Relaxed surfaces of Zr3SnO8 (P2)

Miller indices refer to the conventional cell with roughly a = 4.9 Å, b = 5.8 Å, c = 5.3 Å, beta = 90.0°. A slab's termination, or an adsorbate's site, needn't be the most stable one. Unless it was free, the lattice is the bulk crystal's, which may come from another functional.

A (11-1) slab (32 O, 4 Sn and 12 Zr atoms), relaxed in r2SCAN with the first 20 atoms held:
48
Lattice="7.2533 0 0 -3.441 6.7278 0 0 0 26.5271" pbc="T T F"
O -1.639 3.948 11.049
Sn 3.627 4.117 11.546
Zr 5.347 0.793 11.571
O 1.639 3.596 11.612
Zr 1.721 1.398 11.949
O 3.722 2.022 11.948
Zr 0 4.756 11.945
O -0.28 1.67 12.51
O -1.409 6.27 12.698
O 1.409 6.095 12.977
O 3.88 4.365 13.55
O -0.439 4.135 13.916
O 1.802 2.056 14.073
O 5.08 1.704 14.636
Sn -0.186 2.225 14.57
Zr -1.906 5.629 14.596
O 7.163 0.129 14.973
Zr 3.441 2.864 14.97
Zr 1.721 6.233 14.974
O -0.28 6.506 15.535
O 0.421 1.419 7.589
O 3.327 1.193 7.897
O 2.088 5.882 7.939
O -1.803 5.451 8.4
Zr 1.871 2.423 8.509
Sn 0.205 6.057 8.55
O 0.256 3.946 8.783
Zr 3.713 6.622 8.781
Zr -1.705 3.343 9.053
O 3.551 3.591 9.413
O 5.809 1.453 9.67
O 1.396 1.219 9.98
O 0.399 6.259 10.545
O 3.355 6.016 10.86
O 2.078 4.415 15.727
O 4.891 4.218 16.004
O 0.101 2.553 16.52
O 3.039 2.25 16.94
O 5.242 0.212 17.158
Sn 3.243 0.311 17.503
Zr 1.646 3.835 17.79
O -2.135 6.605 17.884
Zr -0.332 1.315 18.015
Zr -2.135 4.34 18.014
O -0.061 5.069 18.146
O 3.263 4.645 18.61
O 5.527 2.565 18.749
O 1.044 2.413 18.971

A (111) slab (32 O, 4 Sn and 12 Zr atoms), relaxed in r2SCAN with the first 20 atoms held:
48
Lattice="7.1453 0 0 3.3842 6.7566 0 0 0 26.5969" pbc="T T F"
O 3.293 2.524 10.983
Sn 6.957 6.041 11.539
Zr 5.265 2.703 11.565
O 7.236 2.1 11.65
O 5.125 0.538 11.939
Zr 1.692 3.304 11.947
Zr 3.384 6.677 11.943
O 2.02 0.18 12.503
O 3.138 4.811 12.718
O 7.392 4.643 12.982
O 5.018 2.871 13.615
O 2.127 2.689 13.902
O 7.054 0.582 14.04
Zr 1.881 0.761 14.622
Sn 3.573 4.099 14.596
O 3.852 0.159 14.708
Zr 5.453 1.363 15.004
Zr 7.145 4.736 15
O 5.125 5.353 14.997
O 9.166 4.995 15.561
O 9.231 6.653 7.744
O 1.717 0.483 7.838
O 6.845 4.645 7.895
O 3.495 4.045 8.372
Sn 7.047 1.233 8.626
Zr 8.693 4.935 8.612
Zr 5.213 5.329 8.759
Zr 3.211 1.894 8.954
O 8.441 2.695 9.028
O 5.362 2.131 9.358
O 6.739 6.749 9.677
O 3.726 6.535 9.969
O 8.539 4.908 10.627
O 5.599 4.602 10.736
O 6.869 2.873 15.822
O 3.916 2.65 15.968
O 1.58 0.936 16.602
O 5.6 0.775 16.919
O 7.094 5.384 17.137
Zr 9.167 5.578 17.606
Sn 7.226 2.16 17.779
O 3.858 4.749 17.786
Zr 3.787 2.596 17.982
Zr 5.399 6.28 17.983
O 1.698 3.39 18.177
O 0.176 0.323 18.698
O 5.625 2.943 18.659
O 3.175 0.854 18.856

A (121) slab (40 O, 5 Sn and 15 Zr atoms), relaxed in r2SCAN with the first 24 atoms held:
60
Lattice="7.1453 0 0 -0.3769 9.2197 0 0 0 26.8604" pbc="T T F"
Sn 6.957 2.321 11.432
Zr 3.384 2.787 12.024
O 6.677 5.562 11.981
O 3.138 0.77 12.136
O 1.364 3.371 12.225
O 0.246 0.524 12.329
O 4.641 7.862 12.339
O 3.475 4.941 12.47
O 1.75 7.594 12.55
O 5.405 2.846 12.638
Zr 1.504 5.538 12.589
Zr 5.076 5.978 13.149
Sn 3.196 8.695 13.672
O 3.293 2.716 14.222
Zr 6.768 9.161 14.264
O 6.522 7.144 14.377
O 5.125 0.525 14.466
O 1.257 5.016 14.58
O 3.631 6.898 14.57
O 0.091 2.095 14.711
Zr 5.265 2.692 14.83
O 5.511 4.749 14.79
O 2.02 0 14.879
Zr 1.692 3.133 15.39
O 7.021 2.302 7.617
O 3.509 2.143 7.74
O 1.862 4.639 8.145
Zr 1.691 2.647 8.426
O 5.143 4.809 8.384
Zr 5.282 2.742 8.51
Sn 3.27 5.315 9.369
Zr 6.65 5.677 9.842
O 3.003 8.454 9.752
O 6.83 3.667 9.945
O 6.781 7.88 9.973
O 5.541 1.349 10.148
O 1.355 1.462 10.103
O 3.516 3.434 10.086
O 4.707 6.4 10.228
O 1.601 5.956 10.418
Zr 4.832 8.556 10.496
Zr 1.355 8.763 10.833
Sn -0.215 5.896 16.012
Zr 3.446 6.201 16.431
O 6.714 8.952 16.399
O 5.332 2.078 16.76
O 0.154 4.072 16.769
O 3.109 4.157 16.778
O 1.371 6.862 16.849
O 3.439 8.213 16.891
O 1.654 1.898 16.986
Zr 1.593 9.076 17.024
O 5.308 6.4 17.083
Zr 5.402 0.225 17.485
O 3.456 0.87 18.381
Sn 3.178 2.871 18.433
Zr 6.819 2.907 18.426
O 6.628 0.925 18.834
O 4.986 3.454 19.078
O 1.459 3.317 19.308

A (110) slab (24 O, 3 Sn and 9 Zr atoms), relaxed in r2SCAN with the first 16 atoms held:
36
Lattice="5.2214 0 0 -0.0745 7.5564 0 0 0 25.3097" pbc="T T F"
O 4.305 1.91 10.327
O 0.896 5.716 10.308
O 1.65 3.373 11.241
O 3.46 7.116 11.257
Zr 2.611 1.549 11.448
Sn 2.573 5.291 11.417
O 0.916 0.489 11.962
O 4.251 4.252 11.992
O 1.687 5.388 13.246
O 3.571 1.598 13.284
Zr 0.037 0.461 13.786
Zr 0 4.234 13.782
O 0.97 2.465 14.05
O 4.305 6.215 14.068
O 1.725 0.122 14.982
O 3.534 3.865 14.999
O 2.88 2.548 7.129
O 2.217 6.397 7.128
Zr 2.407 4.464 7.749
Sn 2.774 0.674 7.768
O 4.572 0.076 8.217
O 0.642 3.912 8.223
O 1.775 0.975 9.482
O 3.392 4.721 9.482
Zr 5.175 3.728 10.087
Zr -0.057 7.496 10.059
Sn 2.673 2.027 15.155
Zr 2.585 5.828 15.212
O 0.804 4.909 15.75
O 4.422 1.119 15.766
O 1.958 2.023 16.991
O 3.287 5.736 17.052
Zr 0.201 1.447 17.503
Zr 5.083 5.203 17.528
O 4.965 3.305 18.212
O 0.298 7.085 18.169

A (010) slab (16 O, 2 Sn and 6 Zr atoms), relaxed in r2SCAN with the first 12 atoms held:
24
Lattice="4.9568 0 0 0.0785 5.2208 0 0 0 25.2511" pbc="T T F"
O 1.097 0.9 10.343
O 3.939 4.321 10.343
Zr 0.039 2.61 10.806
Zr 2.478 0 11.519
O 3.629 1.67 12.047
O 1.406 3.55 12.047
O 1.377 0.95 13.204
O 3.658 4.271 13.204
Sn 2.518 2.61 13.61
Zr 0 0 14.364
O 3.822 1.704 14.883
O 1.214 3.516 14.883
O 1.301 1.161 7.505
O 3.734 4.06 7.505
Sn 2.518 2.61 8.073
Zr 0 0 8.607
O 3.818 1.637 9.182
O 1.217 3.584 9.182
O 1.112 0.954 16.012
O 3.923 4.266 16.012
Zr 0.039 2.61 16.639
Zr 2.478 0 17.054
O 3.702 1.466 17.713
O 1.334 3.754 17.713

A (12-1) slab (40 O, 5 Sn and 15 Zr atoms), relaxed in r2SCAN with the first 24 atoms held:
60
Lattice="7.2533 0 0 0.3713 9.1352 0 0 0 26.7632" pbc="T T F"
Zr 5.718 9.023 11.404
Zr 1.721 0.333 11.96
O 5.614 3.038 11.955
O 2.403 7.469 12.053
O 3.722 0.922 12.166
O 0.439 5.389 12.225
O 5.221 7.212 12.259
O 1.639 2.519 12.37
Sn 3.627 3.032 12.48
O 3.374 5.051 12.496
O 6.973 0.404 12.58
Zr 7.253 3.503 13.069
Zr 1.906 6.236 13.631
O 1.802 0.251 14.183
Zr 5.533 6.681 14.188
O 5.844 4.682 14.281
O 7.534 7.27 14.394
O 3.88 2.602 14.453
O 1.409 4.425 14.486
O 5.452 8.867 14.598
Sn 7.068 0.245 14.708
O 6.815 2.264 14.723
O 3.532 6.752 14.808
Zr 3.441 0.716 15.297
O 5.99 8.84 7.537
O 2.341 8.631 7.74
O 0.608 1.998 7.86
Sn 3.806 0.037 8.231
O 3.738 2.057 8.392
Zr 0.149 0.13 8.458
Zr 1.837 2.737 9.205
O 2.095 5.801 9.709
Zr 5.4 3.112 9.792
O 0.16 3.821 9.832
O 5.925 1.185 9.871
O 5.429 5.372 9.932
O 4.265 8.196 9.989
O 1.491 0.982 10.051
O 7.237 7.866 10.123
Sn 7.426 5.872 10.309
O 3.507 3.468 10.446
Zr 3.719 6.228 10.795
Zr 5.457 3.477 15.979
O 5.647 6.466 16.337
Zr 1.724 3.849 16.379
O 2.011 1.88 16.626
O 0.437 8.884 16.635
O 4.865 1.641 16.698
O 3.791 4.459 16.79
Sn 3.7 6.576 16.861
O 7.095 3.99 17.005
O 1.768 5.957 16.98
O 3.532 8.584 16.984
Zr 7.334 7.142 17.577
Zr 1.399 0.609 18.328
Zr 4.962 0.596 18.479
O 5.716 7.785 18.616
O 6.825 1.254 18.947
O 1.379 7.886 18.859
O 3.175 1.063 19.226

A (001) slab (16 O, 2 Sn and 6 Zr atoms), relaxed in r2SCAN with the first 8 atoms held:
24
Lattice="4.9568 0 0 0 5.7039 0 0 0 24.7207" pbc="T T F"
Sn 2.518 0.848 11.06
Zr 0.039 3.652 11.06
O 1.406 2.411 12
O 1.214 5.279 11.966
O 3.658 1.254 12.721
O 3.939 4.115 12.77
Zr 0.078 0.094 13.67
Zr 2.557 2.939 13.67
O 3.818 1.401 7.59
O 3.629 4.253 7.597
Zr 2.665 2.793 8.441
Zr 4.78 5.649 8.485
O 1.015 3.939 9.231
O 1.452 1.08 9.285
O 3.579 2.463 10.209
O 3.87 5.321 10.239
O 1.506 1.225 14.479
O 1.128 4.082 14.547
O 3.604 2.572 15.485
O 4.005 5.477 15.52
Sn 2.474 0.966 16.23
Zr 0.329 3.827 16.357
O 1.272 2.304 17.107
O 1.568 5.163 17.122

A (021) slab (40 O, 5 Sn and 15 Zr atoms), relaxed in r2SCAN with the first 24 atoms held:
60
Lattice="4.9568 0 0 0.157 11.8979 0 0 0 26.8784" pbc="T T F"
Zr 4.996 4.042 11.229
Sn 2.596 10.014 11.187
O 3.939 5.765 11.643
O 3.737 11.666 11.627
O 3.629 2.622 11.868
O 3.9 8.608 11.87
O 1.377 1.435 12.537
O 1.175 7.344 12.506
O 1.292 10.199 12.739
O 1.406 4.272 12.769
Zr 4.957 0.045 13.1
Zr 2.557 5.991 13.106
Sn 2.518 2.697 13.69
Zr 0.118 8.623 13.732
O 3.658 4.35 14.13
O 4.017 10.347 14.146
O 3.822 1.292 14.373
O 3.707 7.204 14.371
O 1.097 0.028 15.009
O 1.456 6.016 15.04
O 1.214 2.882 15.241
O 1.485 8.853 15.272
Zr 0.078 4.627 15.603
Zr 2.635 10.573 15.609
O 0.745 0.975 7.505
O 1.096 9.98 7.527
O 1.546 4.003 7.582
O 1.685 6.936 7.592
Zr 0.201 2.722 8.195
Zr 2.361 8.659 8.218
Sn 2.453 5.423 8.666
Zr 0.223 11.375 8.673
O 3.748 1.172 9.102
O 3.729 7.046 9.103
O 3.879 4.094 9.255
O 3.666 9.995 9.266
O 1.09 2.698 10.014
O 1.453 8.697 10.049
O 1.467 11.566 10.244
O 1.221 5.597 10.256
Zr 2.537 1.361 10.646
Zr 4.983 7.316 10.629
Sn 2.55 7.322 16.209
Zr 0.078 1.351 16.253
O 3.905 3.051 16.647
O 3.76 8.942 16.636
O 3.911 5.939 16.827
O 3.779 11.84 16.779
O 1.132 4.533 17.596
O 1.569 10.551 17.647
O 1.316 1.498 17.786
O 1.338 7.448 17.754
Zr 2.687 3.267 18.24
Zr 4.968 9.21 18.244
Sn 2.618 0.022 18.578
Zr 4.899 5.959 18.615
O 3.303 1.696 19.339
O 3.61 4.624 19.331
O 3.975 10.544 19.309
O 4.399 7.685 19.388

A (21-1) slab (40 O, 5 Sn and 15 Zr atoms), relaxed in r2SCAN with the first 21 atoms held:
60
Lattice="7.7329 0 0 0.6314 9.2058 0 0 0 25.1309" pbc="T T F"
O 5.998 2.997 10.734
O 4.225 8.067 11.083
O 3.381 3.911 11.41
Zr 3.958 6.036 11.39
Zr 0.612 6.437 11.647
O 1.235 8.548 11.71
O 0.411 4.441 11.988
O 5.71 0.349 12.261
Sn 1.844 3.029 12.41
O 2.677 1.154 12.536
O 5.522 5.417 12.6
Zr 6.271 3.461 12.686
O 2.472 6.243 12.808
O 7.801 2.107 13.156
Zr 7.534 0.076 13.464
O 7.589 7.157 13.484
Zr 4.188 0.477 13.721
O 4.811 2.587 13.784
O 4.619 7.686 14.062
O 2.185 3.594 14.335
Sn 6.051 6.274 14.483
O 7.693 1.565 7.427
O 0.601 6.714 7.462
Zr 8.121 8.885 7.93
O 2.805 3.939 8.179
O 6.156 7.974 8.245
O 5.745 3.621 8.254
Sn 1.848 5.57 8.466
Zr 6.338 5.972 8.663
O 2.139 8.699 8.777
Zr 7.372 2.652 9.114
O 7.892 4.722 9.143
Zr 4.196 3.23 9.54
O 4.592 5.54 9.52
O 6.875 0.623 9.625
O 3.943 1.184 9.763
O 2.14 6.334 10.242
O 1.321 2.199 10.416
O 6.795 6.979 10.437
Sn 5.904 8.932 10.361
Zr 2.016 0.269 10.541
O 2.013 8.691 14.592
O 6.842 4.39 14.669
O 6.026 0.345 14.802
Zr 2.846 6.684 14.76
O 4.315 5.372 15.324
O 1.22 5.832 15.516
Zr 3.972 3.325 15.643
O 3.5 0.967 15.756
Zr 0.706 3.826 15.993
O 0.311 1.706 16.132
O 6.634 7.262 16.233
Sn 1.716 0.289 16.439
Zr 6.205 0.767 16.681
O 2.661 7.551 16.815
O 5.483 2.53 16.855
O 2.485 3.37 16.883
Zr 0.574 6.771 17.155
O 7.924 4.921 17.637
O 8.326 8.922 17.672

A (13-1) slab (56 O, 7 Sn and 21 Zr atoms), relaxed in r2SCAN with the first 38 atoms held:
84
Lattice="7.2533 0 0 -3.0698 12.1284 0 0 0 28.5536" pbc="T T F"
O -0.067 7.414 11.757
O -1.038 9.872 11.766
O 1.78 9.582 11.921
Zr 3.812 5.787 12.036
Zr -1.349 11.854 12.042
O 3.722 0.267 12.352
O 5.614 2.386 12.534
O 3.903 11.81 12.664
O 1.639 1.8 12.846
Sn 3.627 2.284 13.049
Zr -1.535 8.37 13.091
O 0.439 4.648 13.231
O 3.374 4.266 13.435
O 2.403 6.724 13.444
O 5.221 6.433 13.599
Zr 0 2.638 13.714
Zr 2.092 8.705 13.72
O 4.093 9.247 14.03
O -1.268 11.365 14.212
O 0.091 8.661 14.342
O 2.011 10.779 14.524
Sn 3.998 11.263 14.727
Zr 1.906 5.222 14.769
O 3.88 1.499 14.909
O 6.815 1.117 15.113
O 5.844 3.575 15.122
O 1.409 3.284 15.276
Zr 5.533 5.557 15.398
Zr 0.371 11.618 15.392
O 0.28 6.098 15.708
O 2.173 8.217 15.89
O 3.532 5.513 16.02
O -1.802 7.631 16.202
Zr 5.347 2.073 16.446
Sn 0.186 8.115 16.404
O 4.251 10.479 16.587
O 2.032 0.426 16.8
O -0.067 10.097 16.79
O 2.618 12.09 7.606
O -1.03 11.863 7.764
Sn 3.876 0.192 8.33
O 0.663 2.181 8.308
Zr 0.224 0.26 8.575
O 3.804 2.156 8.827
O -1.328 8.597 9.274
O 2.161 8.405 9.408
Zr 1.888 2.676 9.787
Sn 4.047 8.811 9.876
O 0.857 11.016 9.877
O 3.929 10.775 10.057
O 5.927 0.976 10.158
O 1.548 0.797 10.297
Zr 0.406 8.969 10.299
Zr 5.407 2.877 10.409
O 0.181 3.538 10.597
O 2.148 5.485 10.853
O 5.467 5.063 10.975
O 3.526 3.054 11.135
Sn 0.228 5.445 11.441
Zr 2.305 11.539 11.438
O 4.224 7.789 11.563
O 4.896 0.124 16.893
Zr 1.614 2.399 17.044
Zr 3.815 8.48 17.151
O 5.628 4.942 17.448
O 3.745 2.88 17.526
O -0.263 2.391 17.626
O 1.733 4.32 17.998
Sn 3.685 4.934 17.999
O 0.398 7.224 18.213
Zr -1.507 11.049 18.269
O 3.525 6.864 18.525
O 2.311 9.24 18.541
O -2.037 9.068 18.646
Zr 2.114 11.197 18.577
Zr 0.026 5.348 18.808
O 3.999 11.688 19.099
O 0.233 11.447 19.248
O 5.659 5.755 19.954
Zr 1.696 7.732 20.056
O 1.321 5.817 20.228
Zr 5.263 7.696 20.194
O -0.123 8.249 20.779
O 3.479 8.027 21.009

A (120) slab (40 O, 5 Sn and 15 Zr atoms), relaxed in r2SCAN with the first 20 atoms held:
60
Lattice="5.2214 0 0 -0.149 11.4364 0 0 0 27.4746" pbc="T T F"
Zr -0.037 3.527 11.54
Zr 2.611 1.023 12.158
O 0.767 11.29 12.297
O 0.896 5.334 12.444
O 1.65 2.815 12.559
O 1.613 8.359 12.641
Zr -0.075 7.094 12.77
Sn 2.573 4.57 13.352
O 4.251 3.4 13.557
O 4.231 8.872 13.688
O 3.46 6.346 13.799
O 3.571 0.47 13.908
Zr -0.112 10.667 14.012
Zr 2.536 8.164 14.63
O 0.842 6.994 14.769
O 0.97 1.038 14.916
O 1.576 9.956 15.031
O 1.687 4.063 15.113
Zr 0 2.798 15.242
Sn 2.648 0.274 15.824
O 1.378 2.606 7.492
O 1.766 5.582 7.808
Zr 0.392 4.249 8.041
O 4.195 0.664 8.548
O 4.431 6.193 8.569
Sn 2.746 1.942 8.745
O 3.747 3.66 8.843
Zr -0.075 7.981 9.228
O 3.78 9.374 9.205
Zr 2.773 5.536 9.585
O 1.01 9.728 9.843
O 1.119 4.132 9.895
O 1.705 7.245 10.06
O 1.613 1.16 10.153
Zr 4.939 11.308 10.162
Sn 2.553 8.955 10.911
O 4.213 7.616 11.012
O 4.214 1.778 11.068
O 3.558 4.798 11.407
O 3.438 10.668 11.457
O 4.239 4.496 16.031
O 4.118 10.505 16.03
O 3.685 1.938 16.445
O 3.492 7.707 16.354
Zr 5.084 6.258 16.486
O 1.005 2.773 17.212
Zr 2.73 3.953 17.317
O 0.746 8.052 17.411
O 1.293 11.277 17.51
O 1.407 5.573 17.622
Zr 4.832 9.716 17.87
Sn 2.468 7.299 18.107
O 3.854 5.893 18.194
Zr 5.055 1.807 18.527
O 4.036 0.065 18.659
O 3.661 3.139 18.867
O 3.161 8.996 18.851
Zr 2.009 11.06 19.387
O 0.615 9.745 19.604
O 1.176 1.257 19.896

A (211) slab (40 O, 5 Sn and 15 Zr atoms), relaxed in r2SCAN with the first 22 atoms held:
60
Lattice="7.7329 0 0 -0.732 9.1134 0 0 0 25.1936" pbc="T T F"
Zr 7.663 0.053 10.639
O 3.205 6.452 10.775
O 1.453 1.435 11.127
Sn 1.112 3.421 11.41
O 0.583 5.49 11.41
O 6.153 0.851 11.746
Zr 5.539 2.99 11.689
O 5.266 4.959 12.076
O 2.811 9.005 12.357
Zr 6.751 6.335 12.475
O -0.179 8.235 12.534
O 2.649 3.965 12.627
Zr 3.406 5.935 12.734
O 7.412 3.22 12.87
O 4.928 7.316 13.222
Sn 5.319 0.189 13.504
O 4.79 2.258 13.504
O 1.895 6.733 13.841
Zr 1.282 8.872 13.784
O 1.74 1.727 14.17
O 7.018 5.773 14.451
Zr 3.226 3.103 14.569
O 5.453 2.734 7.48
O 4.991 7.771 7.532
Zr 5.385 0.553 7.981
O 0.043 5.405 8.195
O 3.41 1.38 8.338
O 3.043 5.653 8.331
Zr 6.955 3.659 8.492
Zr 3.651 3.457 8.685
O 7.115 1.011 8.856
O 5.272 4.676 9.159
Sn 4.647 6.687 9.231
O 1.737 3.797 9.501
Zr 1.396 6.115 9.509
O 4.111 8.731 9.691
O 1.078 8.184 9.798
Zr 3.172 0.481 10.368
O 7.068 3.144 10.378
O 6.23 7.197 10.439
O 4.018 2.53 10.459
O 6.898 0.537 14.695
O 3.966 5.026 14.714
Zr -0.018 2.676 14.838
O 3.151 9.024 14.83
O 1.356 4.089 15.406
O 6.069 3.526 15.513
Sn 0.998 6.113 15.643
O 0.781 8.518 15.777
Zr 5.493 5.498 16.086
O 4.868 7.554 16.211
O 3.713 2.113 16.319
Zr 6.495 8.752 16.511
Zr 3.1 8.535 16.695
O 7.447 1.709 16.891
O 7.128 6.619 16.866
O 2.404 6.711 16.934
Sn 5.492 2.445 17.191
O 5.363 0.446 17.714
O 5.238 4.336 17.741
